Relaxed crystal structures

MgAl2Se4 (R-3m), relaxed in optB86b-vdW:
{"group": "R-3m", "cell": {"a": 3.895, "c": 38.728}, "sites": [["Mg", "3a", 0, 0, 0], ["Al", "6c", 0, 0, 0.2368], ["Se", "6c", 0, 0, 0.2963], ["Se", "6c", 0, 0, 0.1244]]}

Ag5Hg2 (R-3m), relaxed in optB86b-vdW:
{"group": "R-3m", "cell": {"a": 2.984, "c": 51.462}, "sites": [["Ag", "3a", 0, 0, 0], ["Ag", "6c", 0, 0, 0.2884], ["Ag", "6c", 0, 0, 0.4228], ["Hg", "6c", 0, 0, 0.1384]]}

Ba2La2As3 (R-3m), relaxed in optB86b-vdW:
{"group": "R-3m", "cell": {"a": 4.448, "c": 45.509}, "sites": [["As", "3a", 0, 0, 0], ["La", "6c", 0, 0, 0.2953], ["As", "6c", 0, 0, 0.4099], ["Ba", "6c", 0, 0, 0.1164]]}

Sr2Y2As3 (R-3m), relaxed in optB86b-vdW:
{"group": "R-3m", "cell": {"a": 4.228, "c": 41.998}, "sites": [["As", "3a", 0, 0, 0], ["Y", "6c", 0, 0, 0.3726], ["As", "6c", 0, 0, 0.2556], ["Sr", "6c", 0, 0, 0.1188]]}

Cs2La2AsS2 (R-3m), relaxed in optB86b-vdW:
{"group": "R-3m", "cell": {"a": 4.334, "c": 48.734}, "sites": [["As", "3a", 0, 0, 0], ["La", "6c", 0, 0, 0.2972], ["S", "6c", 0, 0, 0.4016], ["Cs", "6c", 0, 0, 0.1146]]}

Cs2La2AsS2 (R-3m), relaxed in r2SCAN+rVV10:
{"group": "R-3m", "cell": {"a": 4.35, "c": 49.556}, "sites": [["As", "3a", 0, 0, 0], ["La", "6c", 0, 0, 0.2976], ["S", "6c", 0, 0, 0.4007], ["Cs", "6c", 0, 0, 0.1132]]}

Cs2La2GeS2 (R-3m), relaxed in optB86b-vdW:
{"group": "R-3m", "cell": {"a": 4.32, "c": 49.59}, "sites": [["Ge", "3a", 0, 0, 0], ["La", "6c", 0, 0, 0.2958], ["S", "6c", 0, 0, 0.4028], ["Cs", "6c", 0, 0, 0.1144]]}

Cs2Sr2S3 (R-3m), relaxed in optB86b-vdW:
{"group": "R-3m", "cell": {"a": 4.407, "c": 42.22}, "sites": [["S", "3a", 0, 0, 0], ["Sr", "6c", 0, 0, 0.2936], ["S", "6c", 0, 0, 0.4126], ["Cs", "6c", 0, 0, 0.1247]]}

K2Y2S3 (R-3m), relaxed in optB86b-vdW:
{"group": "R-3m", "cell": {"a": 3.972, "c": 43.424}, "sites": [["S", "3a", 0, 0, 0], ["Y", "6c", 0, 0, 0.2971], ["S", "6c", 0, 0, 0.4045], ["K", "6c", 0, 0, 0.1187]]}

Cs2La2AsS2 (R-3m), relaxed in optB86b-vdW:
{"group": "R-3m", "cell": {"a": 4.347, "c": 96.419}, "sites": [["Cs", "3a", 0, 0, 0], ["S", "6c", 0, 0, 0.3589], ["La", "6c", 0, 0, 0.7074], ["As", "6c", 0, 0, 0.0595], ["La", "6c", 0, 0, 0.411], ["S", "6c", 0, 0, 0.7605], ["Cs", "6c", 0, 0, 0.1174], ["Cs", "3b", 0, 0, 0.5]]}
